Relaxed point defects in Na3Mo3CaCuO12 (Ia-3)

Each is one defect in a periodic cell, named by the atoms that it adds and removes. Nearby atoms may have rearranged, and its site needn't be the most stable one. Unless it was free, the lattice is the bulk crystal's, which may come from another functional.

O in place of one Cu atom (Ca4Cu3Mo12Na12O49, charge -3), loosely relaxed in r2SCAN:
80
Lattice="6.5099 6.5099 -6.5099 6.5099 6.5099 6.5099 6.5099 -6.5099 -6.5099" pbc="T T T"
O 12.472 0.651 -11.063
Mo 11.361 0.102 -9.787
O 14.1 2.215 -9.41
O 10.248 1.327 -9.133
O 12.949 1.67 -8.681
Mo 12.362 3.341 -7.793
O 8.971 3.71 -7.624
O 8.707 -0.454 -7.254
O 7.404 -4.427 -7.137
O 13.547 4.376 -6.908
Ca 13.03 0.168 -6.711
Mo 9.809 -1.714 -6.585
Ca 6.583 0.007 -6.464
O 11.906 2.118 -6.466
Mo 9.885 4.761 -6.55
Na 16.114 4.837 -6.504
Na 9.687 1.675 -6.239
O 11.111 -0.821 -5.779
O 8.794 6.061 -5.786
O 7.313 2.004 -5.67
O 8.96 -2.682 -5.426
O 15.588 2.775 -5.219
O 10.284 3.839 -5.066
Mo 6.533 3.334 -4.774
Na 13.053 3.283 -4.804
Na 6.64 -3.207 -4.648
O 13.598 0.661 -4.512
O 7.097 -0.832 -4.387
O 12.602 5.814 -4.4
O 16.75 5.477 -4.061
O 9.366 1.028 -3.986
O 10.496 7.752 -4.035
O 5.187 2.755 -3.789
O 7.677 4.088 -3.662
Na 8.342 6.628 -3.463
Na 11.437 -0.109 -3.36
Cu 16.264 3.302 -3.283
Cu 9.766 3.403 -3.254
Na 4.838 -0.161 -3.212
Mo 8.154 0.003 -3.214
Mo 11.497 6.596 -3.231
Na 14.754 6.611 -3.22
O 5.122 -2.518 -2.81
O 11.979 2.58 -2.777
O 2.782 1.189 -2.715
O 14.374 4.035 -2.736
O 10.39 5.427 -2.494
O 9.074 -1.094 -2.238
O 7.003 0.922 -2.188
O 5.679 5.604 -2.057
O 12.617 7.361 -2.047
Na 6.274 3.317 -1.659
Mo 13.157 3.289 -1.686
Na 12.98 9.846 -1.676
O 9.266 2.739 -1.477
O 3.868 3.632 -1.296
O 10.682 9.224 -1
O 11.145 0.559 -0.891
O 4.41 -0.418 -0.842
O 8.727 7.089 -0.683
O 12.366 4.466 -0.6
Mo 9.914 1.654 -0.226
Ca 6.481 0.046 -0.067
Na 9.787 4.881 -0.092
Ca 0.2 0.001 -0.024
Na 3.322 1.587 0.054
Mo 9.858 8.188 0.124
O 7.413 4.484 0.349
O 8.659 0.587 0.456
O 5.824 2.188 0.514
O 12.438 10.948 0.484
O 11.017 7.052 0.899
O 10.561 2.724 1.014
Mo 6.717 3.348 1.546
O 7.963 2.524 2.506
O 9.232 5.196 2.461
O 5.687 4.11 2.726
Cu 9.824 3.235 3.104
Mo 8.212 6.458 3.172
O 7.161 5.754 4.422

O in place of one Cu atom (Ca4Cu3Mo12Na12O49, charge -2, atomic moments summing to 0.9 μB), loosely relaxed in r2SCAN:
80
Lattice="6.5099 6.5099 -6.5099 6.5099 6.5099 6.5099 6.5099 -6.5099 -6.5099" pbc="T T T"
O 12.43 0.641 -11.101
Cu 9.781 -3.231 -9.768
Mo 11.339 0.089 -9.809
O 13.99 2.444 -9.415
O 10.285 1.38 -9.191
O 13.145 1.387 -8.764
O 12.12 -0.881 -8.521
Mo 12.724 3.17 -7.95
O 8.969 3.766 -7.402
O 8.722 -0.409 -7.344
O 7.371 -4.474 -7.148
O 13.681 4.38 -7.009
Mo 9.797 -1.668 -6.627
Ca 13.022 0.111 -6.638
O 11.923 2.2 -6.623
Na 16.18 4.834 -6.574
Ca 6.59 0.03 -6.512
Na 9.691 1.7 -6.318
Mo 9.744 4.912 -6.333
O 11.051 -0.761 -5.751
O 7.26 2.044 -5.739
O 8.588 6.105 -5.69
O 8.887 -2.629 -5.51
O 15.578 2.732 -5.174
O 10.406 3.988 -4.974
Na 6.486 -3.144 -4.803
Mo 6.486 3.338 -4.791
Na 13.095 3.294 -4.827
O 13.646 0.642 -4.471
O 7.083 -0.78 -4.42
O 12.659 5.768 -4.372
O 10.434 7.606 -4.112
O 9.312 1.126 -4.022
O 16.712 5.464 -4.042
O 5.185 2.727 -3.765
O 7.667 4.092 -3.716
Cu 3.411 -3.242 -3.403
Na 11.37 -0.173 -3.377
Na 8.294 6.705 -3.36
Na 14.76 6.662 -3.263
Na 4.884 -0.226 -3.232
Mo 8.147 0.044 -3.249
Cu 9.789 3.42 -3.197
Mo 11.501 6.546 -3.247
O 5.228 -2.535 -2.784
O 11.956 2.612 -2.789
O 14.415 3.972 -2.738
O 2.827 1.081 -2.609
O 10.439 5.39 -2.433
O 9.118 -1.069 -2.343
O 6.989 0.884 -2.162
O 12.574 7.405 -2.094
Na 6.306 3.313 -1.653
Mo 13.167 3.27 -1.699
Na 12.913 9.827 -1.66
O 9.171 2.764 -1.453
O 3.902 3.633 -1.272
O 11.054 0.57 -0.983
O 10.655 9.234 -0.966
O 4.44 -0.584 -0.666
O 8.715 7.091 -0.679
O 12.43 4.467 -0.6
Mo 9.887 1.684 -0.238
Na 9.789 4.9 -0.072
Ca 6.554 0.011 -0.041
Na 3.258 1.697 0.119
Mo 9.853 8.173 0.152
O 7.401 4.476 0.374
O 8.681 0.615 0.517
O 12.331 10.96 0.502
O 5.86 2.132 0.551
O 11.015 7.023 0.897
O 10.618 2.753 0.957
Mo 6.731 3.318 1.569
O 7.997 2.551 2.544
O 9.283 5.147 2.494
O 5.671 4.082 2.72
Mo 8.245 6.399 3.214
O 7.181 5.672 4.436
Ca 6.549 6.512 6.421

O in place of one Mo atom (Ca4Cu4Mo11Na12O49, charge -2), loosely relaxed in r2SCAN:
80
Lattice="6.5099 6.5099 -6.5099 6.5099 6.5099 6.5099 6.5099 -6.5099 -6.5099" pbc="T T T"
O 12.199 0.836 -11.096
Mo 11.215 0.109 -9.82
O 13.83 2.421 -9.398
O 10.286 1.388 -9.01
Mo 12.821 3.247 -8.233
O 13.805 4.507 -7.484
O 9.013 3.802 -7.435
O 8.604 -0.425 -7.339
O 10.905 5.928 -7.058
O 7.377 -4.553 -6.965
O 12.255 2.152 -6.923
Mo 9.767 -1.54 -6.564
Na 9.742 1.697 -6.467
Ca 6.502 6.436 -6.482
Na 16.146 4.894 -6.295
Ca 13.041 6.417 -6.33
Mo 9.747 4.855 -6.235
O 6.981 2.092 -6.033
O 10.965 -0.45 -5.834
O 8.534 5.95 -5.534
O 8.925 -2.457 -5.308
O 15.533 2.705 -5.219
O 10.458 3.763 -5.027
Na 6.371 -3.324 -4.921
Na 13.112 3.115 -4.853
Mo 6.332 3.216 -4.803
O 13.141 5.274 -4.604
O 6.803 -0.885 -4.307
O 9.023 0.924 -4.273
O 16.567 5.466 -3.955
O 10.103 8.304 -3.989
O 7.59 3.829 -3.778
O 14.274 9.033 -3.753
O 5.133 2.479 -3.696
Cu 9.665 -3.099 -3.48
Mo 8.112 -0.188 -3.302
Na 11.385 -0.065 -3.329
Na 4.789 -0.164 -3.167
Cu 3.312 3.107 -3.206
Na 14.396 6.288 -3.159
Na 8.592 6.871 -3.226
Cu 16.133 9.708 -3.155
Cu 10.297 3.758 -3.096
O 11.371 6.498 -2.997
O 12.099 2.441 -2.772
O 9.349 -1.346 -2.695
O 4.984 -2.539 -2.649
O 2.746 1.013 -2.544
O 14.63 3.79 -2.514
O 10.45 5.603 -2.356
O 5.828 5.821 -2.175
O 7.26 0.74 -2.059
O 12.295 7.029 -2.085
Na 12.745 9.484 -1.84
Na 6.573 3.15 -1.679
O 9.362 2.939 -1.573
Mo 13.26 3.142 -1.629
O 4.022 3.801 -1.128
O 10.598 9.307 -0.986
O 10.976 0.549 -0.885
O 8.544 7.248 -0.833
O 12.463 4.335 -0.582
Mo 9.886 1.827 -0.275
Ca 6.541 6.477 -0.111
Na 9.816 4.933 -0.047
Ca 12.948 6.444 0.015
Mo 9.764 8.187 0.06
Na 3.394 1.671 0.259
O 7.467 4.35 0.352
O 8.568 0.962 0.493
O 5.822 2.104 0.499
O 10.82 6.953 0.826
O 12.078 11.037 0.786
O 10.58 2.873 0.951
Mo 6.676 3.248 1.546
O 7.136 7.077 2.017
O 5.546 4.186 2.492
O 9.177 5.055 2.604
Mo 8.156 6.333 3.274
O 7.017 5.671 4.472

Na in place of one O atom (Ca4Cu4Mo12Na13O47, charge +1), loosely relaxed in r2SCAN:
80
Lattice="6.5099 6.5099 -6.5099 6.5099 6.5099 6.5099 6.5099 -6.5099 -6.5099" pbc="T T T"
Na 11.846 2.129 -10.719
Mo 11.157 -0.498 -9.668
O 13.77 2.487 -9.498
O 10.378 0.984 -9.15
O 11.392 3.877 -9.118
Mo 12.804 3.27 -8.228
O 8.851 3.882 -7.74
O 13.667 4.562 -7.388
O 8.467 -0.977 -7.092
O 12.298 2.101 -6.999
O 7.178 -4.406 -6.773
Mo 9.668 4.928 -6.576
Mo 9.932 -1.749 -6.481
Na 16.17 4.89 -6.497
Na 9.87 1.699 -6.368
O 11.025 -0.447 -5.959
O 7.389 1.992 -6.049
O 15.33 2.728 -5.748
O 8.512 5.947 -5.679
O 14.915 7.09 -5.723
O 10.542 3.865 -5.488
O 9.517 -2.759 -5.059
Na 7.336 -2.861 -4.995
Mo 6.66 3.142 -4.889
Na 13.074 3.222 -4.86
O 13.517 0.798 -4.562
O 12.587 5.62 -4.474
O 7.125 -0.74 -4.354
O 9.275 1.267 -3.957
O 16.497 4.929 -3.97
O 10.319 7.417 -4.035
O 7.922 3.848 -3.876
O 5.535 2.398 -3.78
O 14.283 9.107 -3.673
Na 11.432 0.065 -3.362
Na 14.603 6.608 -3.38
Na 8.294 6.136 -3.269
Mo 11.424 6.285 -3.298
Mo 8.229 0.057 -3.184
Na 4.798 0.23 -3.25
Cu 9.799 3.127 -3.191
Cu 16.066 3.305 -3.081
O 14.042 3.845 -2.636
O 10.412 5.002 -2.603
O 9.364 -1.093 -2.469
O 11.706 2.353 -2.516
O 6.145 5.549 -2.286
O 12.453 7.121 -2.1
O 7.11 0.807 -2.029
Na 6.595 3.204 -1.688
Na 13.053 9.696 -1.621
Mo 12.887 3.175 -1.494
O 10.539 9.318 -1.465
O 8.978 2.66 -1.271
O 4.067 3.624 -1.162
O 8.709 6.994 -1.06
O 4.247 -0.384 -0.843
O 10.884 0.583 -0.479
O 12.136 4.398 -0.429
Mo 9.762 8.219 -0.293
Ca 6.63 6.497 -0.196
Ca 6.354 0.027 -0.029
Na 9.771 4.88 -0.004
Ca 12.984 6.48 0.03
Ca 12.962 12.934 0.041
Mo 9.594 1.682 0.054
Na 3.33 1.631 0.258
O 7.371 4.413 0.503
O 12.311 10.832 0.584
O 5.753 2.124 0.723
O 10.916 7.256 0.657
O 10.15 2.866 1.249
Mo 6.613 3.331 1.703
O 9.223 5.466 2.51
O 5.489 4.21 2.743
Mo 8.144 6.698 3.173
Cu 3.593 3.521 3.308
Cu 9.484 3.518 3.309
O 9.203 7.969 3.811
O 7.093 6.016 4.436

Ca in place of one O atom (Ca5Cu4Mo12Na12O47, charge +2), loosely relaxed in r2SCAN:
80
Lattice="6.5099 6.5099 -6.5099 6.5099 6.5099 6.5099 6.5099 -6.5099 -6.5099" pbc="T T T"
O 12.692 0.805 -10.869
O 10.594 -1.167 -10.565
Mo 11.588 0.003 -9.715
Cu 9.92 3.182 -9.698
O 14.52 2.871 -9.342
O 10.451 1.156 -9.009
Mo 13.21 3.355 -8.197
O 9.303 3.587 -7.84
O 8.599 -0.458 -7.314
O 12.517 2.077 -7.199
O 13.833 4.552 -7.061
O 7.33 -4.502 -7.033
Mo 9.833 -1.601 -6.73
Na 9.92 1.577 -6.661
Mo 9.871 4.712 -6.58
Ca 6.525 6.461 -6.476
O 7.173 2.13 -6.17
Na 16.158 4.91 -6.128
O 11.059 -0.568 -5.966
O 8.527 5.564 -5.798
O 15.127 6.953 -5.699
O 9.159 -2.801 -5.579
O 10.724 3.734 -5.4
Mo 6.148 3.222 -5.212
O 15.443 2.898 -5
Na 6.251 -3.442 -4.91
Na 13.081 3.197 -4.818
O 7.235 -0.544 -4.431
O 13.537 0.666 -4.362
O 4.854 2.327 -4.356
O 12.59 5.728 -4.311
O 10.145 7.373 -4.056
Cu 8.745 -2.043 -3.903
O 9.197 1.57 -3.942
O 7.092 3.949 -3.945
O 14.121 8.845 -3.829
Na 8.152 5.95 -3.525
Mo 11.25 6.24 -3.273
Na 14.848 6.441 -3.313
Mo 8.191 0.339 -3.187
Cu 10.008 3.116 -3.211
Na 4.868 -0.203 -3.145
Na 11.504 0.038 -3.108
Cu 16.112 3.231 -3.142
O 11.922 2.455 -2.763
O 5.447 -2.496 -2.73
O 10.211 4.94 -2.665
O 14.246 4.036 -2.56
O 2.774 1.137 -2.521
O 9.346 -0.85 -2.445
Ca 10.217 9.006 -2.317
O 6.959 0.942 -2.057
O 6.201 5.761 -2.034
O 11.893 7.271 -1.959
Na 6.546 3.348 -1.662
Na 13.575 9.918 -1.71
Mo 13.045 3.181 -1.6
O 3.995 3.909 -1.523
O 8.977 2.738 -0.995
O 4.423 -0.529 -0.733
O 11.022 0.757 -0.65
O 8.995 7.622 -0.743
O 12.211 4.318 -0.495
Na 3.24 1.621 -0.096
Ca 12.938 6.466 -0.015
Ca 6.765 6.563 0
Ca 6.482 0.084 0.066
O 12.028 10.891 0.091
Mo 9.748 1.666 0.164
Na 9.844 4.714 0.349
O 5.61 2.146 0.586
O 7.213 4.448 0.767
Mo 9.87 8.043 0.77
O 10.904 6.592 1.076
O 10.437 2.687 1.453
Mo 6.413 3.215 1.756
O 9.219 5.111 2.684
O 5.26 3.804 2.997
Mo 8.211 6.437 3.275
O 7.132 5.712 4.493

Ca in place of one Na atom (Ca5Cu4Mo12Na11O48, charge +1), relaxed in r2SCAN:
80
Lattice="6.5099 6.5099 -6.5099 6.5099 6.5099 6.5099 6.5099 -6.5099 -6.5099" pbc="T T T"
O 12.454 0.6 -10.984
Mo 11.307 -0.031 -9.762
O 13.936 2.341 -9.291
O 10.264 1.24 -9.138
Mo 12.827 3.198 -8.208
O 8.977 3.737 -7.502
O 13.709 4.41 -7.259
O 8.621 -0.65 -7.197
O 10.905 5.862 -7.112
O 7.295 -4.414 -7.048
O 12.129 2.118 -6.969
Na 16.269 4.856 -6.739
Ca 6.53 0.042 -6.528
Ca 13.041 6.468 -6.507
Mo 9.811 -1.698 -6.379
Ca 12.995 0.018 -6.441
Na 9.748 1.65 -6.297
Mo 9.697 4.818 -6.326
O 7.229 2.089 -5.789
O 15.14 7.136 -5.833
O 10.943 -0.539 -5.635
O 8.523 5.988 -5.617
O 15.483 2.778 -5.515
O 9.112 -2.767 -5.137
O 10.366 3.772 -5.061
Na 6.526 -3.235 -4.917
Na 13.144 3.189 -4.871
Mo 6.352 3.296 -4.827
O 7.042 -0.773 -4.439
O 13.685 0.783 -4.424
O 12.462 5.716 -4.403
O 9.234 1.2 -3.961
O 10.232 7.695 -3.98
O 16.77 5.201 -3.867
O 5.133 2.565 -3.771
O 7.469 4.148 -3.748
O 14.435 9.143 -3.733
Na 4.902 0.025 -3.274
Mo 8.157 -0.013 -3.263
Na 11.394 -0.005 -3.262
Ca 8.087 6.51 -3.258
Mo 11.366 6.53 -3.261
Na 14.684 6.479 -3.257
Cu 3.265 3.236 -3.237
Cu 9.857 3.182 -3.206
O 11.91 2.532 -2.768
O 14.385 3.895 -2.792
O 5.088 -2.585 -2.749
O 9.234 -1.228 -2.568
O 2.839 1.248 -2.538
O 10.235 5.374 -2.533
O 7.051 0.757 -2.087
O 12.476 7.331 -2.12
O 5.965 5.86 -2.038
Mo 13.124 3.259 -1.714
Na 6.511 3.259 -1.612
Na 13.163 9.833 -1.647
O 10.358 9.257 -1.452
O 9.115 2.753 -1.381
O 4.083 3.751 -1.034
O 10.945 0.52 -0.892
O 8.516 7.045 -0.894
O 12.345 4.501 -0.707
Mo 9.693 8.211 -0.186
Ca 12.997 -0.018 -0.073
Mo 9.816 1.681 -0.143
Na 3.287 1.629 -0.016
Na 9.806 4.873 0.011
O 7.313 4.422 0.52
O 12.149 10.891 0.456
O 10.911 7.172 0.589
O 5.864 2.013 0.715
O 10.599 2.737 1.022
Mo 6.65 3.262 1.708
O 9.35 5.33 2.503
O 5.445 3.99 2.769
Cu 3.349 3.307 3.193
Cu 9.779 3.26 3.238
Mo 8.293 6.533 3.247
O 7.217 5.747 4.428

Ca in place of one Mo atom (Ca5Cu4Mo11Na12O48, charge -4), loosely relaxed in r2SCAN:
80
Lattice="6.5099 6.5099 -6.5099 6.5099 6.5099 6.5099 6.5099 -6.5099 -6.5099" pbc="T T T"
O 12.352 0.578 -11.069
Mo 11.301 -0.001 -9.765
O 13.755 2.25 -9.25
O 10.312 1.348 -9.208
O 12.351 -0.582 -8.46
Mo 12.82 3.257 -8.201
O 9.116 3.818 -7.856
O 8.87 -0.362 -7.472
O 13.895 4.32 -7.279
O 12.019 2.226 -6.957
O 7.191 -4.558 -6.912
Na 9.632 1.761 -6.803
Mo 9.809 -1.595 -6.592
Mo 9.753 4.817 -6.536
Ca 12.925 0.148 -6.436
Ca 13.148 6.378 -6.286
Na 16.142 4.746 -6.22
O 8.496 5.875 -5.854
O 7.383 2.187 -5.743
O 8.73 -2.567 -5.633
O 10.877 -0.571 -5.573
O 15.38 6.87 -5.548
O 10.305 3.676 -5.323
O 15.626 2.69 -5.165
Na 6.577 -3.46 -4.897
Mo 6.31 3.25 -4.819
Na 12.674 3.328 -4.807
O 7.198 -0.461 -4.545
O 13.619 0.789 -4.392
O 12.838 5.462 -4.445
O 9.816 8.028 -4.014
O 7.247 4.257 -3.769
O 16.819 5.162 -3.812
O 5.213 2.391 -3.692
O 9.363 1.406 -3.625
Cu 3.369 -3.104 -3.357
Cu 9.692 -3.285 -3.336
Na 5.007 -0.001 -3.257
Mo 8.315 -0.001 -3.255
Na 11.437 -0.002 -3.256
Na 8.255 6.509 -3.254
Ca 11.289 6.51 -3.256
Na 14.489 6.507 -3.256
Cu 3.369 3.103 -3.154
Cu 9.692 3.283 -3.174
O 9.363 -1.408 -2.886
O 5.214 -2.392 -2.817
O 12.115 2.485 -2.745
O 9.817 4.99 -2.496
O 2.788 1.146 -2.447
O 14.651 3.805 -2.404
O 12.839 7.555 -2.065
O 7.199 0.461 -1.964
Na 12.679 9.688 -1.701
Mo 13.209 3.207 -1.584
Na 6.576 3.451 -1.614
O 10.307 9.341 -1.186
O 4.211 3.772 -1.077
O 10.877 0.567 -0.937
O 8.732 2.565 -0.878
O 8.496 7.143 -0.657
O 4.535 -0.632 -0.649
O 12.41 4.486 -0.648
Na 9.679 4.814 -0.302
Ca 13.147 6.638 -0.224
Ca 12.926 12.869 -0.075
Mo 9.753 8.2 0.026
Mo 9.81 1.593 0.082
Na 3.172 1.691 0.301
O 7.191 4.554 0.402
O 12.018 10.792 0.448
O 5.899 2.02 0.648
O 11.043 7.136 0.651
O 10.723 2.733 1.078
Mo 6.699 3.299 1.583
O 8.142 2.702 2.403
O 9.298 5.36 2.447
O 5.606 4.021 2.746
Mo 8.228 6.508 3.255
O 7.109 5.717 4.392

Ca in place of one Mo atom (Ca5Cu4Mo11Na12O48, charge -3, atomic moments summing to 0.9 μB), loosely relaxed in r2SCAN:
80
Lattice="6.5099 6.5099 -6.5099 6.5099 6.5099 6.5099 6.5099 -6.5099 -6.5099" pbc="T T T"
O 12.349 0.574 -11.069
Mo 11.292 0 -9.765
O 13.79 2.28 -9.259
O 10.295 1.347 -9.213
O 12.349 -0.575 -8.462
Mo 12.829 3.269 -8.208
O 9.136 3.804 -7.799
O 8.855 -0.413 -7.445
O 13.894 4.333 -7.282
O 11.056 5.823 -7.113
O 12.025 2.237 -6.968
O 7.156 -4.547 -6.947
Na 9.651 1.724 -6.82
Mo 9.815 -1.613 -6.548
Mo 9.755 4.796 -6.475
Ca 12.932 0.153 -6.43
Ca 13.154 6.371 -6.277
Na 16.16 4.784 -6.201
O 8.512 5.898 -5.852
O 7.383 2.175 -5.739
O 10.893 -0.567 -5.569
O 15.365 6.921 -5.574
O 8.776 -2.596 -5.549
O 15.648 2.704 -5.223
O 10.277 3.656 -5.224
Na 6.535 -3.461 -4.916
Mo 6.319 3.239 -4.812
Na 12.715 3.312 -4.827
O 7.201 -0.466 -4.543
O 13.64 0.803 -4.384
O 12.845 5.443 -4.44
O 9.825 8.017 -4.011
O 7.28 4.228 -3.761
O 16.805 5.162 -3.807
O 5.214 2.389 -3.69
O 9.351 1.396 -3.638
Cu 3.365 -3.113 -3.357
Na 4.992 -0.002 -3.258
Mo 8.304 -0.001 -3.254
Na 11.456 -0.001 -3.255
Na 8.233 6.508 -3.255
Ca 11.326 6.508 -3.255
Na 14.5 6.506 -3.255
Cu 9.731 9.688 -3.275
Cu 3.366 3.112 -3.154
Cu 9.729 3.328 -3.235
O 9.351 -1.398 -2.871
O 5.214 -2.392 -2.82
O 12.032 2.518 -2.765
O 14.611 3.774 -2.451
O 9.824 4.999 -2.499
O 2.811 1.142 -2.44
O 12.845 7.57 -2.07
O 7.204 0.464 -1.963
Na 12.723 9.702 -1.685
Mo 13.165 3.216 -1.616
Na 6.535 3.455 -1.593
O 10.279 9.36 -1.289
O 4.192 3.765 -1.062
O 8.774 2.595 -0.957
O 10.891 0.566 -0.94
O 12.41 4.503 -0.657
O 8.514 7.119 -0.659
Na 9.667 4.844 -0.284
Ca 13.155 6.646 -0.232
Ca 12.93 12.866 -0.081
Mo 9.814 1.612 0.04
Mo 9.757 8.221 -0.037
Na 3.157 1.664 0.284
O 7.156 4.545 0.438
O 12.024 10.781 0.457
O 11.057 7.194 0.604
O 5.9 2.004 0.655
O 10.702 2.743 1.063
Mo 6.655 3.29 1.616
O 9.322 5.366 2.441
O 8.1 2.734 2.451
O 5.52 3.986 2.764
Mo 8.25 6.509 3.255
O 7.129 5.704 4.382

Cu in place of one O atom (Ca4Cu5Mo12Na12O47, charge +1), relaxed in r2SCAN:
80
Lattice="6.5099 6.5099 -6.5099 6.5099 6.5099 6.5099 6.5099 -6.5099 -6.5099" pbc="T T T"
O 12.465 0.67 -10.96
Mo 11.391 -0.085 -9.745
O 14.321 2.548 -9.33
O 10.323 1.123 -9.044
Mo 13.124 3.292 -8.233
O 9.323 3.71 -7.952
O 8.573 -0.562 -7.37
O 12.325 2.114 -7.161
O 13.869 4.462 -7.121
O 7.318 -4.456 -7.031
Na 9.867 1.668 -6.703
Mo 9.83 4.83 -6.656
Mo 9.713 -1.621 -6.494
Ca 12.939 0.006 -6.48
Na 16.233 4.883 -6.375
Ca 13.058 6.497 -6.443
O 7.276 2.187 -6.027
O 8.438 5.703 -6.015
O 10.808 -0.466 -5.678
O 15.144 6.994 -5.572
O 15.62 2.781 -5.437
O 10.543 3.832 -5.393
O 8.943 -2.698 -5.315
Na 6.498 -3.372 -4.915
Na 13.135 3.21 -4.896
Mo 6.406 3.303 -4.919
O 7.203 -0.493 -4.505
O 13.663 0.884 -4.512
O 12.623 5.502 -4.368
O 10.238 7.166 -4.332
O 5.221 2.521 -3.853
O 16.857 5.17 -3.918
O 9.244 1.531 -3.833
O 7.549 4.064 -3.825
O 14.171 9.007 -3.648
Mo 11.3 6.17 -3.375
Cu 3.399 -3.24 -3.29
Cu 9.422 -2.947 -3.336
Cu 3.305 3.173 -3.302
Cu 9.731 3.309 -3.34
Na 14.747 6.312 -3.271
Na 8.117 6.363 -3.322
Na 4.896 0.008 -3.247
Mo 8.208 0.217 -3.231
Na 11.361 0.299 -3.214
O 5.439 -2.449 -2.783
O 11.991 2.514 -2.786
O 14.449 3.869 -2.725
O 9.316 -1.016 -2.601
O 2.744 1.214 -2.594
O 10.227 4.993 -2.576
O 12.162 7.219 -2.188
O 7.047 0.805 -2.017
O 5.99 5.711 -2.037
Cu 10.888 8.891 -1.816
Mo 13.162 3.227 -1.692
Na 6.429 3.213 -1.65
Na 13.577 10.021 -1.536
O 4.042 3.818 -1.094
O 4.458 -0.455 -0.765
O 8.778 2.842 -0.811
O 10.855 0.802 -0.748
O 12.363 4.462 -0.67
O 8.571 6.927 -0.739
Ca 12.916 0.011 -0.098
Na 3.246 1.636 -0.072
Ca 13.025 6.595 -0.095
Na 9.921 4.829 0.032
Mo 9.727 7.987 0.074
Mo 9.681 1.738 0.205
O 12.13 10.944 0.446
O 5.787 2.058 0.665
O 10.948 6.959 0.828
O 6.853 4.612 1.177
O 10.5 2.779 1.4
Mo 6.307 3.146 1.96
O 9.286 5.335 2.459
O 4.981 3.474 3.174
Mo 8.194 6.527 3.155
O 7.041 5.766 4.308

Cu in place of one O atom (Ca4Cu5Mo12Na12O47, charge -1, atomic moments summing to 1.7 μB), loosely relaxed in r2SCAN:
80
Lattice="6.5099 6.5099 -6.5099 6.5099 6.5099 6.5099 6.5099 -6.5099 -6.5099" pbc="T T T"
Ca 13.009 0.019 -12.949
O 12.596 0.929 -10.872
Mo 11.401 0.191 -9.763
Cu 9.806 3.226 -9.773
O 14.571 2.628 -9.281
O 10.298 1.408 -9.081
Mo 13.294 3.315 -8.223
O 9.163 3.63 -7.734
O 8.495 -0.494 -7.388
O 12.489 2.127 -7.169
O 13.957 4.518 -7.092
O 7.303 -4.457 -7.048
Mo 9.688 -1.61 -6.658
Mo 9.81 4.749 -6.521
Na 9.652 1.615 -6.432
Na 16.291 4.783 -6.413
O 7.218 2.109 -5.985
O 10.841 -0.496 -5.877
O 8.555 5.797 -5.847
O 15.057 7.164 -5.754
O 9.016 -2.723 -5.467
O 10.515 3.75 -5.249
O 15.529 2.884 -5.144
Na 6.642 -3.173 -4.918
Mo 6.331 3.246 -4.909
Na 13.183 3.267 -4.877
O 7.279 -0.659 -4.574
O 13.574 0.643 -4.35
O 12.623 5.637 -4.422
O 10.251 7.401 -4.225
O 16.867 5.554 -4.067
O 9.274 1.431 -3.961
O 5.068 2.511 -3.895
O 7.464 3.944 -3.769
O 13.986 8.969 -3.747
Mo 11.304 6.273 -3.379
Na 14.69 6.619 -3.363
Cu 9.819 -3.155 -3.286
Mo 8.217 0.154 -3.311
Cu 9.724 3.254 -3.259
Na 4.874 -0.196 -3.188
Na 11.405 0.077 -3.164
Cu 16.233 3.273 -3.249
Na 8.215 6.69 -3.025
O 5.615 -2.469 -2.814
O 11.924 2.467 -2.794
O 14.344 3.913 -2.71
O 9.3 -1.015 -2.573
O 10.194 5.095 -2.623
O 2.745 1.018 -2.439
O 7.002 0.79 -2.158
O 5.903 5.864 -2.055
O 12.16 7.307 -2.143
Mo 13.084 3.203 -1.697
Na 6.35 3.284 -1.701
Na 13.428 9.884 -1.645
O 3.922 3.865 -1.389
Cu 10.858 8.652 -1.434
O 9.062 2.76 -1.245
O 4.488 -0.668 -0.763
O 10.962 0.636 -0.712
O 12.287 4.419 -0.667
O 8.639 6.948 -0.563
Na 9.748 4.86 -0.085
Ca 12.867 6.557 -0.051
Ca 6.518 0.022 -0.026
Na 3.238 1.621 -0.026
Mo 9.754 1.729 0.009
Ca 6.53 6.508 0.047
O 5.606 2.075 0.429
O 12.166 10.977 0.491
O 7.184 4.367 0.575
Mo 9.727 7.932 0.57
O 10.907 6.628 1.077
O 10.455 2.792 1.238
Mo 6.333 3.2 1.626
O 5.062 3.963 2.635
O 9.17 5.035 2.722
Mo 8.168 6.363 3.329
O 7.008 5.677 4.506
